Relaxed structures: amorphous Zr59Ta34Ti7 oxide

A learned potential made each cell by melting and quenching, and DFT then relaxed it at 0 K.

A cell of the glass, with its volume free (O67Ta10Ti2Zr19), relaxed in r2SCAN+rVV10:
98
Lattice="10.7507 0 0 0 10.7507 0 0 0 10.7507" pbc="T T T"
Zr 8.822 1.427 0.141
O 7.214 2.558 0.08
O 5.974 5.563 0.072
O 4.26 2.184 0.186
O 4.058 10.307 0.174
Zr 1.433 2.295 0.628
O 8.916 5.502 0.688
O 10.251 2.649 0.774
O 1.861 7.973 0.927
Ta 2.096 6.119 1.09
O 1.133 0.275 1.447
O 6.926 7.927 1.41
Ta 4.501 0.868 1.589
O 1.766 4.149 1.57
Ta 7.662 9.591 1.821
O 6.157 0.043 1.871
O 9.583 8.815 1.873
Zr 5.76 6.395 1.996
O 8.709 0.663 2.09
O 3.778 5.498 2.059
O 2.712 1.942 2.244
O 0.439 6.386 2.442
O 4.465 7.9 2.436
Zr 9.406 5.099 2.522
O 7.164 4.653 2.621
O 5.164 2.578 2.731
O 3.541 10.412 2.726
Zr 3.186 3.731 3.187
Ta 10.64 8.182 3.24
O 1.74 8.669 3.41
Zr 1.8 0.418 3.477
O 8.822 6.755 3.476
O 9.677 3.448 3.605
Ti 3.671 8.68 3.768
O 7.604 9.346 3.814
O 10.634 10.258 3.802
Zr 9.287 1.344 3.891
Ta 6.371 3.537 3.891
O 6.268 6.727 3.996
O 1.783 4.396 4.347
O 7.44 2.114 4.382
O 0.511 1.743 4.536
O 4.684 4.473 4.507
O 3.409 1.799 4.658
O 4.811 9.837 4.707
Ta 7.701 7.754 4.788
O 9.777 8.282 5.006
O 3.693 7.403 5.226
Zr 0.295 3.658 5.384
O 2.22 10.428 5.44
O 6.933 4.688 5.46
O 8.99 0.341 5.659
O 10.063 5.393 5.666
Ta 4.191 0.492 5.789
Zr 5.167 6.055 5.822
Zr 0.147 10.146 5.938
O 6.152 7.894 6.106
O 1.2 8.233 6.053
O 5.847 1.217 6.255
O 9.174 2.953 6.448
O 8.3 7.084 6.594
Zr 10.411 7.05 6.758
Zr 7.753 1.331 6.987
O 1.515 3.787 7.104
Zr 8.184 4.626 7.058
Zr 2.834 8.062 7.156
O 0.321 0.853 7.28
O 4.189 9.71 7.296
O 3.782 6.223 7.498
O 10.076 9.073 7.543
O 3.428 1.306 7.583
O 7.495 9.757 7.727
O 6.38 5.825 7.799
Ti 6.892 8.052 7.873
O 7.088 3.143 7.977
O 1.301 6.692 7.969
Zr 1.626 1.97 8.065
O 9.578 5.571 8.304
Zr 2.187 5.06 8.732
O 8.582 0.944 8.787
O 4.354 4.184 8.883
O 5.584 0.776 9.008
O 5.393 7.912 9.001
O 2.485 9.123 8.983
Ta 3.875 10.658 9.024
Ta 9.092 9.708 9.086
O 8.228 7.814 9.205
Ta 5.082 6.014 9.275
Zr 5.722 2.696 9.561
O 1.572 3.317 9.613
O 2.176 0.806 9.751
O 10.42 0.129 10.027
Zr 9.732 6.538 10.03
O 10.456 8.454 10.069
O 3.317 6.152 10.217
O 0.881 5.716 10.379
Zr 1.283 9.667 10.656
O 8.005 10.08 10.734

A cell of the glass, with its volume free (O70Ta12Ti2Zr18), relaxed in r2SCAN+rVV10:
102
Lattice="11.0339 0 0 0 11.0339 0 0 0 11.0339" pbc="T T T"
Ta 8.34 0.279 0.035
Ti 10.352 3.645 0.025
O 5.046 9.295 0.01
O 6.047 6.825 0.053
O 1.739 0.812 0.229
O 10.941 8.411 0.282
Zr 1.276 9.968 0.292
O 7.679 9.616 0.358
Ta 4.736 0.108 0.718
O 10.1 0.041 0.753
Zr 7.931 6.227 1.034
Ta 4.883 5.271 1.085
O 10.128 6.306 1.168
O 3.856 7.078 1.529
O 3.144 9.938 1.58
O 10.82 3.801 1.749
O 3.82 1.376 1.949
O 8.084 0.859 1.958
O 6.409 5.425 2.145
O 3.887 4.183 2.286
Zr 10.539 8.028 2.252
O 0.706 10.003 2.33
O 5.871 10.853 2.269
O 0.513 1.583 2.63
O 8.512 7.279 2.641
Zr 9.949 0.352 2.805
Zr 2.211 0.403 2.88
O 6.123 2.739 3.056
O 5.694 8.343 3.121
Zr 3.799 8.456 3.076
O 9.355 9.475 3.183
O 1.287 7.614 3.338
Ta 6.771 0.988 3.481
Zr 0.714 3.395 3.513
Ta 4.291 2.866 3.681
Zr 7.511 8.637 3.776
O 2.449 2.238 4.007
O 8.574 1.709 4.103
O 1.865 4.973 4.154
O 3.113 10.167 4.282
O 4.929 1.138 4.497
O 0.011 0.236 4.679
O 7.186 10.492 4.678
O 3.625 7.272 4.758
Ta 1.756 6.648 4.889
O 10.552 3.678 5.101
O 4.336 3.875 5.275
O 7.775 7.829 5.542
O 11.013 6.561 5.573
Zr 8.598 2.923 5.723
O 8.612 5.195 5.766
O 6.714 3.31 5.995
Zr 4.15 10.819 6.055
O 5.349 8.948 6.162
O 5.827 6.251 6.331
Ta 10.595 10.899 6.405
O 9.202 9.681 6.613
O 9.069 1.178 6.678
Ta 10.499 5.078 6.718
O 0.782 9.439 6.725
O 5.929 0.432 6.762
O 2.335 7.23 6.806
Zr 7.213 9.799 6.839
Ta 5.334 4.309 6.903
Ta 7.758 6.464 6.934
Ta 4.295 7.459 6.986
O 1.152 4.695 7.319
O 3.446 0.898 7.54
O 3.396 9.278 7.523
O 9.524 3.58 7.603
O 3.873 5.469 7.624
O 0.398 1.094 7.683
O 9.52 6.254 7.96
O 7.441 8.018 8.032
O 6.953 5.053 8.132
Ta 1.687 8.781 8.223
O 5.198 3.127 8.346
O 7.4 2.02 8.612
Zr 5.498 1.041 8.678
Zr 9.62 1.772 8.661
O 4.828 7.637 8.832
O 6.475 10.201 8.783
O 0.888 7.182 8.901
Zr 2.261 5.048 9.037
O 1.089 10.275 9.241
Zr 1.967 1.35 9.279
O 2.623 3.219 9.332
O 9.086 10.999 9.34
Zr 7.177 3.683 9.678
O 0.131 2.394 9.926
Zr 6.768 8.5 9.946
O 3.936 0.675 10.043
O 0.393 4.956 10.18
Zr 10.34 6.729 10.161
O 2.564 8.561 10.237
O 8.452 7.404 10.413
O 3.575 5.794 10.48
O 8.777 2.399 10.622
O 8.728 4.817 10.684
Ti 4.034 7.669 10.686
O 6.297 0.917 10.853
O 5.705 4.004 10.971

A cell of the glass, with its volume free (O69Ta10Ti3Zr19), relaxed in r2SCAN+rVV10:
101
Lattice="10.7447 0 0 0 10.7447 0 0 0 10.7447" pbc="T T T"
O 3.9 0.98 0.062
O 4.308 6.297 0.08
Ta 10.699 1.744 0.29
Zr 2.544 10.148 0.407
O 6.5 1.303 0.512
O 3.905 3.304 0.611
O 8.021 7.939 0.768
Zr 5.795 8.036 0.773
O 0.49 10.611 0.916
Ti 9.847 9.243 1.029
Zr 2.56 6.612 1.136
Zr 5.323 4.689 1.225
O 8.749 1.854 1.507
O 7.81 4.248 1.586
Ta 8.34 6.139 1.62
O 10.698 7.841 1.744
O 6.392 6.358 1.904
Ta 4.104 1.852 1.973
O 6.301 9.575 2.031
O 0.399 2.365 2.058
O 4.062 8.1 2.121
O 8.762 10.085 2.314
O 3.223 10.741 2.287
Ti 7.368 0.725 2.417
O 3.61 5.363 2.419
O 9.912 5.283 2.54
O 5.364 3.292 2.7
O 5.441 0.861 2.935
Zr 9.383 3.252 2.958
O 2.786 2.397 3.162
O 1.759 6.749 3.175
O 8.624 7.188 3.197
Zr 4.772 9.594 3.404
Ta 10.629 6.862 3.567
O 7.624 2.485 3.727
O 9.971 1.487 4.121
Ta 1.159 1.875 4.073
O 0.388 3.762 4.109
Ta 3.385 6.09 4.231
Zr 8.188 9.056 4.19
O 7.354 0.159 4.255
O 6.249 8.29 4.319
O 10.396 8.528 4.405
Ti 6.083 3.453 4.548
O 5.09 5.276 4.565
O 1.51 0.222 4.931
O 3.792 7.802 4.982
O 7.461 4.793 5.128
O 4.744 2.534 5.307
O 10.693 6.223 5.413
O 2.449 5.194 5.498
Zr 6.47 6.578 5.496
O 4.69 10.306 5.491
O 8.257 7.396 5.632
Zr 8.596 1.286 5.676
O 9.035 9.924 5.829
O 1.431 2.438 5.92
Zr 0.619 4.294 6.081
O 6.938 2.585 6.204
O 9.432 3.47 6.155
Zr 9.972 8.021 6.463
Ta 4.225 8.865 6.75
Zr 5.325 1.223 6.771
O 2.391 9.309 6.874
Zr 1.399 0.507 6.964
O 5.556 7.513 7.065
O 10.11 1.086 7.181
Ta 7.924 4.168 7.165
O 7.332 0.454 7.276
O 6.284 5.204 7.334
O 3.172 1.474 7.584
O 0.12 9.493 7.602
O 8.481 8.462 7.813
O 4.933 10.124 8.032
O 0.772 4.128 8.13
O 8.903 5.496 8.214
O 3.409 7.488 8.219
Zr 8.949 10.456 8.318
O 0.198 6.912 8.416
O 7.962 2.943 8.56
O 3.773 4.418 8.66
Zr 4.895 6.059 8.682
Zr 1.614 8.422 8.698
O 5.377 1.807 8.825
O 1.944 10.359 9.234
Zr 3.411 2.608 9.306
Ta 10.701 5.126 9.46
Zr 8.377 7.444 9.454
O 6.409 7.117 9.686
O 7.179 9.863 9.74
Ta 5.623 0.101 9.817
O 9.321 0.971 9.936
O 9.793 8.984 9.971
O 1.516 2.098 10.114
O 6.283 4.275 10.259
O 9.907 3.524 10.429
Zr 7.737 2.881 10.535
O 4.567 9.39 10.528
O 1.343 5.508 10.663
O 9.294 5.998 10.672
O 2.079 8.223 10.723

A cell of the glass, with its volume free (O67Ta10Ti2Zr19), relaxed in r2SCAN+rVV10:
98
Lattice="10.6628 0 0 0 10.6628 0 0 0 10.6628" pbc="T T T"
O 7.689 3.35 0.242
O 0.243 3.998 0.247
O 2.87 9.233 0.197
Ti 9.565 10.529 0.168
O 2.125 6.503 0.264
O 5.065 2.732 0.383
O 6.931 6.608 0.506
Zr 6.185 4.701 0.604
Zr 8.799 7.277 0.621
Ta 1.26 8.407 0.612
O 10.322 1.515 0.797
O 3.231 1.147 0.898
Ta 4.202 10.15 1.246
O 7.829 0.543 1.28
O 5.836 9.115 1.306
O 2.513 3.39 1.422
O 4.454 5.155 1.462
O 10.301 9.195 1.508
Zr 0.448 2.918 2.122
Zr 2.632 5.606 2.16
O 1.612 7.753 2.334
O 5.322 0.689 2.393
Zr 4.309 2.739 2.425
O 9.738 6.791 2.388
O 7.929 8.36 2.603
O 6.19 3.423 2.709
O 0.843 4.835 2.804
Ta 7.214 10.251 2.808
O 3.489 9.616 2.936
O 9.364 3.411 3.128
Ta 9.848 8.493 3.5
O 3.343 4.157 3.714
O 3.392 6.695 3.678
O 9.017 10.317 3.655
O 1.085 2.047 3.875
Zr 9.817 5.324 3.932
O 7.82 5.449 3.852
O 0.701 9.673 3.945
O 5.947 9.23 4.018
O 6.894 1.005 4.114
O 3.693 1.613 4.086
Zr 7.569 2.931 4.154
Zr 6.8 7.182 4.296
Zr 2.286 8.326 4.33
Ta 4.649 10.647 4.499
O 0.366 7.16 4.622
O 5.448 5.777 4.822
O 8.667 8.017 4.997
Zr 0.113 0.649 5.148
Ti 2.468 2.786 5.213
O 9.183 1.871 5.327
Ta 3.693 5.442 5.292
O 3.394 9.636 5.409
O 1.757 4.524 5.685
O 9.696 5.074 5.928
O 2.578 7.002 5.939
O 4.099 3.433 5.961
O 6.935 2.919 6.054
O 5.216 0.61 6.232
O 6.541 7.754 6.176
O 1.794 1.522 6.292
O 0.568 9.869 6.549
Zr 0.759 6.173 6.589
O 8.45 10.24 6.857
Ta 8.061 8.417 7.02
Zr 8.284 1.619 7.158
O 4.184 5.471 7.228
O 6.867 5.177 7.27
O 9.684 7.235 7.276
Zr 5.544 3.739 7.438
O 10.326 1.49 7.753
Zr 8.646 5.408 7.911
Zr 1.284 0.163 8.072
Ta 4.969 0.325 8.093
O 6.271 9.558 8.094
O 0.161 4.614 8.226
O 3.25 10.294 8.2
O 8.605 3.341 8.297
O 6.452 1.79 8.391
O 1.739 6.545 8.4
O 4.065 2.181 8.572
O 7.635 7.443 8.653
Zr 3.69 6.028 9.072
O 5.324 4.71 9.417
O 1.502 1.878 9.472
Zr 10.103 2.623 9.495
O 8.671 0.983 9.551
O 2.519 4.371 9.662
O 4.621 7.615 9.668
Ta 0.614 5.557 9.81
O 9.227 5.627 9.946
Zr 6.298 8.549 9.911
O 0.414 9.97 9.86
O 5.344 0.022 10.136
Ta 3.099 2.62 10.166
O 10.655 7.419 10.229
Zr 6.84 1.649 10.49
O 8.314 9.095 10.522

A cell of the glass, with its volume free (O70Ta12Ti2Zr18), relaxed in r2SCAN+rVV10:
102
Lattice="10.9884 0 0 0 10.9884 0 0 0 10.9884" pbc="T T T"
O 9.028 1.702 0.042
O 4.968 5.115 0.057
O 5.362 2.483 0.265
Zr 1.516 7.119 0.406
O 0.748 1.307 0.844
O 0.422 9.244 0.769
Ta 8.566 6.282 1.037
O 10.465 6.751 1.254
O 3.171 8.194 1.29
O 6.472 0.332 1.519
O 3.481 1.006 1.475
Zr 5.618 4.057 1.522
O 5.521 8.806 1.482
O 9.266 10.594 1.457
Ta 8.069 1.182 1.662
Ta 2.001 2.454 1.786
O 7.461 3.076 1.76
O 6.727 6.166 1.763
O 0.945 3.988 1.957
O 8.326 8.042 2.344
Zr 10.212 8.904 2.285
O 3.777 3.494 2.412
O 1.764 6.454 2.421
Zr 4.768 10.925 2.61
O 8.992 5.238 2.697
Ta 6.492 7.876 2.879
Zr 0.083 5.381 3.196
Zr 2.99 7.763 3.286
O 8.598 1.537 3.43
O 1.629 1.77 3.505
O 4.801 6.988 3.468
Zr 8.202 3.55 3.71
O 6.122 4.138 3.748
O 10.667 7.461 3.739
O 3.504 9.746 3.703
O 6.367 9.629 3.796
O 5.018 1.328 3.928
O 10.963 10.098 3.853
O 10.188 3.686 4.127
Zr 4.425 3.19 4.339
O 6.943 7.18 4.738
Zr 0.598 0.764 4.943
O 3.728 5.165 4.922
O 0.977 5.028 5.108
O 1.975 8.279 5.076
Zr 10.843 8.569 5.408
Zr 5.114 6.434 5.631
O 8.754 8.707 5.575
Ti 3.257 9.604 5.738
O 2.331 0.299 5.849
O 8.214 3.74 5.789
O 4.712 8.373 5.773
Zr 6.553 9.84 5.837
O 3.125 2.844 5.9
O 10.291 1.909 6.066
Zr 10.364 4.034 6.139
O 9.755 6.218 6.064
O 4.825 10.793 6.341
O 5.601 2.761 6.36
Ta 8.131 7.093 6.4
O 10.716 10.456 6.427
O 7.769 0.219 6.532
Zr 2.483 4.748 6.554
O 6.788 5.634 6.669
Zr 3.93 1.424 7.141
O 0.985 3.308 7.294
Ta 6.902 3.658 7.326
O 4.012 6 7.347
O 0.089 8.069 7.363
O 6.913 8.523 7.404
Zr 9.449 0.649 7.467
O 2.679 9.235 7.456
O 1.112 5.792 7.669
O 9.596 4.657 8.1
O 8.13 2.479 8.258
Ti 10.566 6.356 8.264
O 8.732 7.219 8.266
O 3.08 3.935 8.515
O 5.853 4.391 8.692
Ta 1.328 8.825 8.661
O 2.597 1.285 8.771
O 5.104 1.502 8.781
O 10.691 1.723 9.042
Ta 1.449 2.887 9.105
Ta 7.793 8.766 9.23
O 8.939 10.266 9.176
O 0.625 10.382 9.24
Ta 4.21 5.458 9.36
O 4.85 7.272 9.576
O 0.268 7.341 9.694
Zr 9.375 3.352 9.754
O 2.591 8.42 10.014
O 6.231 9.354 9.979
O 0.276 4.003 10.087
O 2.582 5.829 10.326
Ta 4.082 1.456 10.381
O 4.072 10.522 10.536
O 8.284 7.725 10.732
Zr 10.569 0.122 10.834
O 2.647 2.781 10.798
O 8.532 4.859 10.829
Ta 4.473 8.714 10.773

A cell of the glass, with its volume free (O67Ta10Ti2Zr19), relaxed in r2SCAN+rVV10:
98
Lattice="10.6787 0 0 0 10.6787 0 0 0 10.6787" pbc="T T T"
O 6.363 3.54 0.378
Zr 6.421 10.176 0.418
O 8.02 5.59 0.455
O 0.307 0.194 0.553
Zr 9.334 1.433 0.557
Ta 1.895 1.658 0.613
O 8.458 10.118 0.724
O 4.429 5.415 0.888
Ti 10.297 9.149 0.871
O 3.177 3.035 0.985
O 0.371 2.584 1.453
O 2.036 5.083 1.533
O 10.153 5.571 1.459
O 6.01 1.046 1.703
O 6.464 6.997 1.687
O 2.734 0.55 1.845
O 1.003 8.636 1.82
O 4.977 9.485 1.773
O 9.075 7.917 2.024
Ta 6.664 2.91 2.067
O 8.406 2.24 2.171
Ta 8.369 6.077 2.315
Zr 3.837 4.602 2.691
Zr 0.522 4.409 2.822
O 7.036 4.655 2.831
Zr 4.322 0.704 2.994
Zr 5.282 7.947 3.044
O 4.97 2.835 3.071
O 3.394 7.115 3.225
O 9.488 10.619 3.223
Zr 1.519 8.039 3.629
Zr 8.559 8.914 3.839
O 6.624 9.51 3.788
O 9.357 5.221 3.865
O 7.484 7.041 3.868
O 2.39 4.089 3.96
O 1.002 6.111 4.032
O 0.278 2.687 4.122
O 4.954 5.436 4.184
O 1.24 10.17 4.176
Ta 10.609 0.886 4.426
O 3 1.456 4.437
O 4.332 9.995 4.476
O 10.246 8.065 4.708
Zr 6.892 5.429 5.021
O 7.293 3.47 5.183
O 5.232 7.745 5.167
O 2.537 8.313 5.372
Zr 3.601 6.457 5.629
Zr 2.24 2.919 5.671
Zr 10.394 6.297 5.696
O 7.914 9.006 5.811
Ta 5.959 9.454 5.771
Zr 2.689 10.393 5.788
O 6.248 0.656 5.863
O 9.238 0.828 5.855
O 0.985 1.031 6.117
O 8.334 6.335 6.332
Zr 7.543 2.024 6.376
O 3.555 4.324 6.534
O 5.636 5.681 6.625
O 1.57 6.225 6.607
O 3.246 1.578 6.91
O 0.625 3.517 6.863
O 4.358 9.956 7.127
O 10.253 7.617 7.4
O 3.664 7.419 7.47
O 6.318 8.442 7.519
O 1.409 9.602 7.49
Zr 10.448 0.041 7.6
Ta 8.306 7.968 7.569
O 5.949 2.606 7.868
O 8.624 2.887 7.858
Ta 5.019 4.442 7.93
Zr 1.625 7.594 8.197
O 8.834 9.726 8.17
O 10.017 5.176 8.548
Zr 4.18 1.382 8.576
Ta 10.547 3.365 8.558
Ta 4.556 8.688 8.69
O 6.697 4.783 8.927
O 10.459 1.409 9.012
O 3.855 3.367 9.177
O 4.33 5.741 9.202
O 8.08 7.146 9.243
Ti 7.498 3.076 9.457
O 2.92 8.648 9.513
O 5.229 10.511 9.466
O 2.59 0.99 9.668
O 1.659 6.073 9.678
O 1.338 3.481 9.807
O 7.449 1.352 10.087
O 5.739 8.133 10.123
O 10.562 8.113 10.079
O 9.152 3.319 10.246
Zr 9.772 6.237 10.173
Ta 2.851 4.764 10.403
Zr 6.113 6.154 10.514
